Relaxed structures from a DFT study of the asymmetric 78.6° tilt grain boundary about [110], (0 0 1)/(-7 7 2) in CsCl-type RuAl

They can include metastable forms and reference structures, such as a clean host or a free molecule. Learned potentials proposed many of the starting structures, and made any amorphous part.

A form of the boundary (166 Al and 166 Ru atoms), relaxed in r2SCAN:
332
Lattice="4.2186 0 0.0006 0 21.1982 0.0156 -0.0068 -5.3262 49.8074" pbc="T T T"
Al 1.055 1.048 0.016
Al 3.163 3.148 0.047
Al 1.054 9.528 0.02
Al 1.055 5.262 0.059
Al 3.164 7.393 0.051
Ru 1.055 11.658 1.449
Ru 3.163 13.797 1.419
Ru 1.055 15.929 1.414
Ru 3.165 18.053 1.446
Ru 3.165 1.064 1.533
Ru 1.055 7.382 1.533
Ru 3.163 9.516 1.492
Ru 1.055 20.162 1.493
Ru 1.055 3.162 1.556
Ru 3.164 5.267 1.555
Al 3.165 11.643 2.915
Al 1.054 13.79 2.888
Al 3.164 15.929 2.894
Al 1.055 18.06 2.94
Al 1.055 1.079 3.046
Al 3.164 7.375 3.016
Al 1.054 9.508 2.963
Al 3.164 20.177 2.996
Al 3.164 3.17 3.068
Al 1.055 5.26 3.059
Ru 3.163 13.771 4.342
Ru 1.055 15.918 4.345
Ru 3.163 9.5 4.435
Ru 1.056 11.639 4.38
Ru 3.165 18.056 4.417
Ru 1.054 7.382 4.507
Ru 1.055 20.183 4.517
Ru 3.164 1.095 4.57
Ru 1.055 3.176 4.601
Ru 3.163 5.275 4.571
Al 3.165 11.626 5.838
Al 1.054 13.777 5.794
Al 3.164 15.901 5.789
Al 1.055 9.518 5.918
Al 1.055 18.056 5.877
Al 3.163 7.392 6.006
Al 3.164 20.176 5.965
Al 1.054 1.081 6.087
Al 3.165 3.201 6.132
Al 1.054 5.269 6.101
Ru 3.164 13.747 7.239
Ru 1.054 15.915 7.249
Ru 1.056 11.667 7.32
Ru 3.164 9.556 7.386
Ru 3.165 18.07 7.377
Ru 1.054 7.433 7.49
Ru 3.16 1.006 7.62
Ru 3.164 5.312 7.614
Ru 1.055 20.147 7.578
Ru 1.056 3.141 7.713
Al 3.164 15.809 8.587
Al 1.055 13.794 8.665
Al 3.165 11.699 8.782
Al 1.055 17.883 8.755
Al 1.055 9.63 8.871
Al 3.163 7.53 8.957
Al 1.054 5.332 9.115
Ru 3.166 20.083 9.096
Al 1.051 1.072 9.151
Al 3.165 3.271 9.194
Ru 3.165 13.899 10.24
Ru 3.164 9.706 10.349
Ru 1.056 11.864 10.292
Ru 1.054 15.777 10.266
Ru 1.054 7.597 10.456
Ru 3.164 5.53 10.58
Al 3.163 17.285 10.715
Ru 1.055 3.134 10.96
Ru 1.054 18.655 11.012
Ru 1.054 0.068 11.395
Al 3.164 19.885 11.502
Al 3.164 1.426 11.578
Al 1.055 9.86 11.701
Al 3.164 11.851 11.706
Al 1.055 13.772 11.941
Al 3.163 7.684 11.955
Al 3.164 3.941 12.239
Al 1.055 5.77 12.152
Ru 3.164 15.215 12.33
Al 1.055 16.666 12.693
Ru 3.164 18.022 13.1
Ru 1.054 8.097 13.353
Ru 3.165 9.92 13.376
Al 1.054 19.488 13.401
Ru 1.053 11.69 13.545
Ru 3.163 -0.2 13.623
Al 1.054 1.152 13.742
Ru 3.163 2.573 14.113
Ru 3.165 5.702 14.052
Al 3.163 13.249 14.098
Ru 1.055 14.658 14.321
Al 1.055 4.033 14.405
Al 3.164 16.1 14.803
Ru 1.054 17.557 15.08
Al 1.055 6.738 15.222
Ru 3.163 8.291 15.216
Al 1.054 9.822 15.449
Al 3.164 19.044 15.402
Ru 1.054 -0.707 15.672
Ru 3.163 11.249 15.683
Al 3.163 0.707 15.986
Ru 1.054 2.174 16.141
Al 1.054 12.73 16.059
Al 3.163 3.59 16.463
Ru 3.164 14.172 16.457
Ru 1.054 4.986 16.787
Al 1.054 15.633 16.764
Al 3.163 6.481 17.102
Ru 3.164 17.115 17.131
Ru 1.054 7.961 17.338
Al 1.054 18.585 17.411
Al 3.164 9.412 17.578
Ru 3.163 -1.169 17.741
Ru 1.054 10.864 17.841
Al 1.054 0.311 18.004
Al 3.164 12.287 18.183
Ru 3.163 1.741 18.286
Ru 1.054 13.751 18.497
Al 1.054 3.152 18.576
Ru 3.163 4.629 18.823
Al 3.164 15.206 18.836
Al 1.054 6.097 19.143
Ru 1.054 16.679 19.145
Ru 3.163 7.555 19.423
Al 3.163 18.141 19.481
Al 1.054 9.01 19.686
Ru 1.054 -1.591 19.769
Ru 3.164 10.441 19.97
Al 3.163 -0.124 20.073
Al 1.054 11.88 20.262
Ru 1.054 1.317 20.366
Al 3.163 2.78 20.642
Ru 3.164 13.335 20.583
Ru 1.054 4.227 20.923
Al 1.054 14.79 20.88
Al 3.163 5.674 21.194
Ru 3.163 16.252 21.206
Ru 1.054 7.136 21.5
Al 1.054 17.719 21.512
Ru 3.164 -2.015 21.825
Al 3.164 8.586 21.783
Al 1.054 -0.555 22.129
Ru 1.055 10.026 22.069
Ru 3.163 0.906 22.426
Al 3.164 11.469 22.354
Al 1.054 2.366 22.716
Ru 1.055 12.923 22.652
Ru 3.164 3.815 23.005
Al 3.165 14.375 22.959
Al 1.054 5.263 23.285
Ru 1.056 15.836 23.258
Ru 3.164 6.712 23.571
Al 3.164 17.299 23.572
Ru 1.054 -2.437 23.876
Al 1.055 8.166 23.87
Al 3.164 -0.971 24.188
Ru 3.164 9.612 24.155
Al 1.055 11.058 24.441
Ru 1.054 0.488 24.487
Ru 3.165 12.509 24.729
Al 3.164 1.947 24.788
Al 1.056 13.962 25.024
Ru 1.054 3.4 25.082
Ru 3.165 15.421 25.324
Al 3.164 4.85 25.371
Al 1.055 16.88 25.624
Ru 1.055 6.296 25.656
Al 3.165 7.743 25.941
Ru 3.165 18.345 25.935
Al 1.055 -1.39 26.239
Ru 1.055 9.196 26.24
Al 3.165 10.646 26.526
Ru 3.164 0.072 26.554
Ru 1.056 12.094 26.807
Al 1.055 1.533 26.852
Al 3.165 13.543 27.095
Ru 3.164 2.986 27.159
Ru 1.056 15.003 27.385
Al 1.055 4.44 27.457
Ru 3.164 5.883 27.742
Al 3.165 16.464 27.682
Al 1.055 7.322 28.028
Ru 1.055 17.924 27.986
Al 3.165 -1.81 28.299
Ru 3.165 8.773 28.311
Ru 1.056 -0.343 28.605
Al 1.056 10.235 28.617
Al 3.165 1.119 28.931
Ru 3.165 11.681 28.889
Ru 1.055 2.574 29.228
Al 1.056 13.129 29.17
Ru 3.165 14.592 29.446
Al 3.165 4.028 29.55
Al 1.056 16.032 29.738
Ru 1.055 5.467 29.842
Ru 3.165 17.499 30.043
Al 3.165 6.899 30.125
Al 1.056 -2.233 30.33
Ru 1.056 8.354 30.388
Ru 3.165 -0.771 30.666
Al 3.165 9.812 30.669
Al 1.056 0.702 30.976
Ru 1.056 11.28 30.988
Al 3.165 12.757 31.235
Ru 3.165 2.158 31.315
Ru 1.056 14.168 31.525
Al 1.056 3.621 31.628
Al 3.165 15.598 31.807
Ru 3.165 5.045 31.97
Ru 1.056 17.077 32.07
Al 1.055 6.497 32.233
Al 3.165 -2.677 32.4
Ru 3.165 7.947 32.473
Ru 1.056 -1.206 32.68
Al 1.056 9.428 32.709
Al 3.165 0.276 33.048
Ru 3.166 10.922 33.025
Al 1.056 12.319 33.348
Ru 1.055 1.737 33.354
Ru 3.165 13.735 33.67
Al 3.165 3.179 33.753
Al 1.056 15.202 33.825
Ru 1.056 4.66 34.129
Ru 3.165 16.616 34.139
Al 1.055 -3.135 34.409
Al 3.165 6.087 34.362
Ru 1.056 7.617 34.595
Al 3.164 9.171 34.589
Ru 3.165 -1.648 34.732
Al 1.055 -0.192 35.008
Al 3.165 11.876 35.407
Ru 3.164 1.251 35.49
Al 1.056 2.66 35.713
Ru 1.056 13.335 35.698
Ru 1.054 10.206 35.76
Al 3.165 14.757 36.069
Ru 1.056 16.109 36.188
Ru 3.166 4.219 36.266
Al 3.165 -3.58 36.41
Ru 1.054 5.989 36.435
Ru 3.165 7.811 36.459
Ru 1.055 -2.113 36.712
Al 3.165 -0.757 37.118
Ru 1.055 0.694 37.481
Al 1.055 11.967 37.573
Al 3.165 10.139 37.66
Al 3.164 2.137 37.871
Al 1.056 8.225 37.856
Al 1.055 4.058 38.105
Al 3.164 6.049 38.111
Al 1.055 14.483 38.233
Al 1.055 -3.976 38.309
Ru 3.165 15.841 38.417
Ru 3.165 -2.746 38.799
Ru 3.164 12.775 38.852
Al 1.056 -1.376 39.096
Ru 1.055 10.379 39.232
Ru 3.165 8.312 39.356
Ru 3.165 0.132 39.545
Ru 3.163 4.045 39.519
Ru 1.055 6.203 39.462
Ru 1.054 2.009 39.571
Al 1.054 12.638 40.617
Ru 1.054 -4.175 40.715
Al 3.165 10.576 40.696
Al 3.168 14.837 40.66
Al 3.164 6.279 40.941
Al 1.056 8.378 40.854
Al 1.054 4.21 41.029
Al 3.164 -1.974 41.056
Al 3.164 2.114 41.147
Al 1.056 0.1 41.225
Ru 3.163 12.768 42.099
Ru 3.164 -4.238 42.233
Ru 1.055 10.597 42.197
Ru 1.059 14.903 42.191
Ru 3.165 8.476 42.321
Ru 1.054 -2.162 42.435
Ru 1.055 6.353 42.425
Ru 3.163 4.242 42.492
Ru 3.165 -0.006 42.562
Ru 1.055 2.162 42.572
Al 3.165 10.64 43.71
Al 1.054 12.707 43.68
Al 3.165 14.827 43.724
Al 1.055 -4.268 43.847
Al 1.056 8.517 43.805
Al 3.164 -2.147 43.934
Al 3.164 6.391 43.894
Al 1.055 0.007 44.022
Al 3.165 2.132 44.017
Al 1.054 4.283 43.973
Ru 1.056 10.633 45.24
Ru 3.164 12.732 45.21
Ru 1.055 14.813 45.242
Ru 3.164 -4.275 45.294
Ru 3.165 8.526 45.304
Ru 1.055 -2.147 45.394
Ru 3.163 4.27 45.431
Ru 1.056 6.409 45.376
Ru 3.164 -0.009 45.466
Ru 1.056 2.138 45.469
Al 1.056 12.738 46.743
Al 1.055 -4.268 46.815
Al 3.165 6.401 46.849
Al 1.055 8.533 46.795
Al 3.164 10.649 46.752
Al 3.164 14.83 46.766
Al 3.164 -2.151 46.872
Al 1.055 -0.021 46.917
Al 3.165 2.119 46.923
Al 1.054 4.266 46.896
Ru 3.164 -4.253 48.318
Ru 1.056 6.393 48.319
Ru 3.164 8.527 48.278
Ru 1.055 10.642 48.257
Ru 3.165 12.747 48.255
Ru 1.054 14.845 48.278
Ru 1.054 -2.144 48.365
Ru 3.164 -0.021 48.397
Ru 1.056 2.111 48.392
Ru 3.164 4.25 48.362
Al 3.165 6.38 49.791
Al 1.055 8.515 49.76
Al 3.164 10.647 49.752
Al 1.056 12.761 49.764
Al 3.164 14.86 49.796

A form of the boundary (165 Al and 165 Ru atoms), relaxed in r2SCAN:
330
Lattice="4.2186 0 0.0008 0 21.1982 0.0034 -0.0042 7.9614 49.5721" pbc="T T T"
Al 0 0 0
Al 2.109 10.599 0
Al 0 12.735 0.013
Al 2.111 14.87 0.018
Al 0.001 16.991 0.013
Al 2.11 19.098 0.009
Ru 4.217 2.1 1.493
Ru 2.109 4.21 1.477
Ru 4.217 6.333 1.464
Ru 2.108 8.462 1.458
Ru -0.001 10.598 1.472
Ru 2.108 12.737 1.488
Ru 0.001 14.87 1.497
Ru 2.109 16.987 1.509
Ru 0 19.097 1.514
Ru 2.109 21.198 1.508
Al 2.107 6.326 2.943
Al 4.217 8.458 2.935
Al 2.109 10.601 2.942
Al 2.108 2.1 2.996
Al 4.218 4.204 2.967
Al 4.217 12.738 2.964
Al 2.11 14.864 2.984
Al 0 16.999 3.003
Al 2.11 19.101 3.021
Al -0.001 21.201 3.012
Ru 4.216 6.32 4.42
Ru 2.108 8.456 4.391
Ru 0 10.595 4.406
Ru 2.107 12.727 4.439
Ru 4.217 2.102 4.507
Ru 2.108 4.212 4.461
Ru 0 14.873 4.459
Ru 2.108 16.989 4.501
Ru 0 19.111 4.532
Ru 2.108 21.208 4.534
Al 2.107 6.341 5.895
Al 4.216 8.446 5.854
Al 2.109 10.58 5.855
Al 4.216 12.731 5.907
Al 2.108 14.835 5.933
Al 2.108 2.12 6.024
Al -0.001 4.204 5.958
Al 4.217 16.994 5.996
Al 2.109 19.119 6.043
Al 4.217 21.227 6.051
Ru 2.106 8.475 7.326
Ru 4.217 10.579 7.337
Ru 4.216 6.342 7.372
Ru 2.107 12.622 7.44
Ru 4.217 14.812 7.41
Ru 4.217 2.138 7.53
Ru 2.109 4.273 7.456
Ru 2.107 16.984 7.464
Ru -0.001 19.14 7.556
Ru 2.108 21.226 7.598
Al 4.216 8.458 8.718
Al 2.107 14.701 8.743
Al 2.107 6.455 8.832
Al 2.108 10.486 8.765
Al -0.001 4.318 8.935
Al 4.217 12.588 8.897
Al 4.216 17.056 8.913
Al 2.108 2.231 9.001
Al 2.108 19.13 9.149
Al 4.217 21.221 9.133
Ru 4.216 14.815 10.14
Ru 2.106 16.663 10.296
Ru 2.108 4.531 10.445
Ru 4.217 6.606 10.408
Ru 2.107 8.573 10.392
Ru -0.001 2.272 10.507
Ru 4.217 19.056 10.662
Ru 2.108 21.373 10.665
Al 4.217 10.119 10.833
Ru 2.109 11.65 10.955
Al 0 12.894 11.664
Al 2.109 2.57 11.771
Al -0.001 4.554 11.825
Ru 2.109 14.479 11.756
Al 2.107 6.54 12.07
Al 4.217 21.337 12.141
Al -0.001 15.96 12.285
Ru 4.217 8.063 12.435
Ru 2.108 17.352 12.578
Al 2.108 9.574 12.791
Ru 2.108 19.947 12.868
Al -0.001 18.605 13.041
Ru -0.001 10.957 13.187
Al 2.109 12.425 13.531
Ru 2.106 22.387 13.646
Ru 2.107 4.425 13.659
Al 4.216 2.799 13.812
Ru -0.001 13.886 13.908
Al 2.108 15.301 14.23
Al 4.217 6.053 14.264
Ru 2.107 7.511 14.443
Ru -0.001 16.73 14.62
Al 4.217 9.001 14.93
Al 2.108 18.198 14.987
Ru 2.108 10.453 15.214
Ru -0.002 19.679 15.17
Al -0.002 11.914 15.592
Al 2.108 20.934 15.575
Ru -0.002 22.402 15.656
Al 2.108 2.709 15.829
Ru 2.108 13.374 15.929
Ru -0.001 4.164 16.005
Al 2.108 5.624 16.255
Al -0.001 14.806 16.307
Ru -0.001 7.077 16.627
Ru 2.108 16.269 16.626
Al 2.108 8.534 16.927
Al -0.002 17.754 16.938
Ru -0.001 9.998 17.317
Ru 2.108 19.163 17.28
Al -0.002 20.635 17.545
Al 2.109 11.452 17.621
Ru 2.108 22.117 17.766
Al -0.001 23.561 17.931
Ru -0.001 12.905 17.996
Ru 2.109 3.802 18.169
Al 2.109 14.364 18.324
Al -0.001 5.222 18.43
Ru 2.109 6.67 18.723
Ru -0.001 15.834 18.659
Al 0 8.109 19.048
Al 2.108 17.281 18.987
Ru -0.001 18.759 19.286
Ru 2.109 9.565 19.369
Al 2.109 20.243 19.57
Al 0 11.017 19.714
Ru 0 21.703 19.82
Ru 2.109 12.475 20.035
Al 2.109 23.162 20.072
Ru 0 3.389 20.302
Al 0 13.941 20.369
Al 2.11 4.821 20.565
Ru 2.109 15.402 20.698
Ru 0.001 6.259 20.848
Al 0 16.873 21.015
Al 2.11 7.697 21.137
Ru 2.11 18.346 21.321
Ru 0.001 9.146 21.457
Al 0 19.82 21.61
Al 2.111 10.599 21.771
Ru 2.11 21.275 21.89
Ru 0.002 12.061 22.097
Al 0.001 22.733 22.16
Al 2.111 13.522 22.417
Ru 2.111 24.168 22.421
Al 0.001 4.404 22.678
Ru 0.001 14.991 22.738
Ru 2.111 5.845 22.951
Al 2.111 16.463 23.056
Al 0.002 7.282 23.24
Ru 0.002 17.932 23.363
Ru 2.112 8.734 23.532
Al 2.111 19.399 23.669
Al 0.003 10.184 23.841
Ru 0.002 20.852 23.959
Ru 2.112 11.649 24.153
Al 2.112 22.305 24.246
Al 0.003 13.113 24.47
Ru 0.002 23.745 24.519
Al 2.112 3.985 24.785
Ru 2.112 14.584 24.785
Ru 0.003 5.422 25.051
Al 0.003 16.054 25.1
Al 2.113 6.863 25.325
Ru 2.112 17.518 25.418
Ru 0.003 8.315 25.611
Al 0.003 18.983 25.729
Al 2.113 9.769 25.902
Ru 2.112 20.434 26.039
Ru 0.004 11.236 26.207
Al 0.004 21.886 26.33
Al 2.114 12.704 26.515
Ru 2.114 23.322 26.619
Ru 0.004 14.176 26.832
Al 0.004 24.763 26.892
Ru 2.114 5 27.15
Al 2.114 15.646 27.153
Al 0.005 6.434 27.41
Ru 0.004 17.106 27.473
Ru 2.115 7.892 27.681
Al 2.114 18.569 27.799
Al 0.005 9.347 27.96
Ru 0.004 20.022 28.113
Ru 2.115 10.821 28.249
Al 2.114 21.471 28.433
Al 0.006 12.295 28.555
Ru 0.005 22.909 28.722
Ru 2.115 13.765 28.873
Al 2.115 24.346 29.006
Al 0.006 15.227 29.201
Ru 0.006 25.778 29.268
Al 2.115 6.005 29.499
Ru 2.115 16.693 29.536
Ru 0.006 7.465 29.75
Al 0.006 18.151 29.856
Al 2.115 8.925 30.001
Ru 2.115 19.602 30.202
Ru 0.006 10.409 30.284
Al 0.006 21.059 30.522
Al 2.116 11.887 30.584
Ru 2.115 22.497 30.848
Ru 0.006 13.334 30.911
Al 0.006 23.945 31.14
Al 2.116 14.803 31.247
Ru 2.115 25.365 31.402
Al 0.007 5.606 31.639
Ru 0.006 16.262 31.574
Ru 2.117 7.05 31.805
Al 2.116 17.716 31.949
Al 0.007 8.533 32.025
Ru 2.117 10.005 32.291
Ru 0.007 19.17 32.253
Al 0.007 11.413 32.632
Al 2.116 20.634 32.644
Ru 2.116 12.899 32.945
Ru 0.007 22.091 32.943
Al 0.007 14.362 33.263
Al 2.116 23.544 33.316
Ru 2.116 15.794 33.642
Ru 0.007 25.004 33.565
Al 2.116 26.459 33.742
Ru 0.007 6.766 33.914
Al 2.116 8.233 33.996
Al 0.007 17.254 33.978
Ru 0.007 9.489 34.4
Ru 2.117 18.714 34.357
Al 2.116 10.969 34.583
Al 0.007 20.167 34.641
Ru 0.007 12.438 34.95
Ru 2.117 21.657 35.128
Al 2.116 13.867 35.34
Al 0.007 23.114 35.306
Ru 0.007 15.281 35.662
Al 0.008 26.368 35.759
Ru 2.118 6.781 35.925
Ru 2.118 24.742 35.911
Al 2.116 16.743 36.04
Ru 0.007 18.21 36.383
Al 0.007 10.562 36.529
Ru 2.116 9.22 36.703
Al 2.116 19.594 36.78
Ru 2.116 11.815 36.993
Ru 0.008 21.104 37.135
Al 0.006 13.208 37.285
Al 0.007 7.831 37.43
Al 2.117 22.628 37.501
Al 0.007 24.614 37.745
Ru 2.115 14.688 37.815
Al 2.116 26.597 37.8
Al 0.006 16.273 37.906
Ru 2.116 17.517 38.616
Al 0.007 19.048 38.738
Ru 2.116 7.795 38.905
Ru 0.008 10.111 38.908
Ru 2.116 24.637 39.126
Ru 0.007 26.896 39.063
Ru 2.117 20.594 39.179
Ru 0.008 22.562 39.163
Ru 2.118 12.505 39.275
Ru 0.009 14.353 39.431
Al 0.007 7.947 40.437
Al 2.117 10.038 40.421
Al 0.006 24.849 40.635
Al 2.116 26.937 40.57
Al 0.008 12.112 40.658
Al 0.007 16.579 40.674
Al 2.117 22.713 40.739
Al 2.118 14.467 40.827
Al 2.116 18.681 40.806
Al 0.009 20.71 40.853
Ru 2.116 7.942 41.972
Ru 0.007 10.027 42.014
Ru 0.007 27.03 42.04
Ru 2.118 12.184 42.107
Ru 2.117 16.546 42.131
Ru 2.116 24.895 42.115
Ru 0.008 14.356 42.161
Ru 0.007 18.588 42.234
Ru 2.118 20.693 42.245
Ru 0.008 22.826 42.199
Al 0.007 7.941 43.52
Al 2.115 10.048 43.528
Al 2.117 27.048 43.547
Al 0.008 12.174 43.575
Al 2.116 14.333 43.637
Al 0.006 24.964 43.612
Al 0.008 16.437 43.664
Al 2.115 18.588 43.716
Al 0.008 20.722 43.717
Al 2.118 22.827 43.676
Ru 2.116 7.96 45.037
Ru 0.006 10.057 45.038
Ru 2.116 12.178 45.07
Ru 0.006 14.295 45.111
Ru 2.117 16.44 45.132
Ru 2.116 24.955 45.109
Ru 0.007 27.065 45.064
Ru 0.006 18.573 45.164
Ru 2.116 20.711 45.179
Ru 0.008 22.847 45.15
Al 0.006 7.967 46.558
Al 2.115 10.067 46.55
Al 0.006 12.169 46.567
Al 2.114 14.304 46.587
Al 0.007 16.43 46.606
Al 2.115 18.567 46.629
Al 0.007 20.709 46.636
Al 2.117 22.841 46.627
Al 0.007 24.964 46.604
Al 2.116 27.067 46.575
Ru 2.116 7.97 48.063
Ru 0.005 10.07 48.056
Ru 2.115 12.18 48.062
Ru 0.004 14.298 48.073
Ru 2.116 16.431 48.083
Ru 0.006 18.57 48.098
Ru 2.116 20.706 48.113
Ru 0.008 22.834 48.107
Ru 2.116 24.957 48.094
Ru 0.007 27.067 48.078
Al 2.114 10.069 49.562
Al 0.005 12.177 49.557
Al 2.113 14.298 49.553
Al 0.006 16.432 49.557
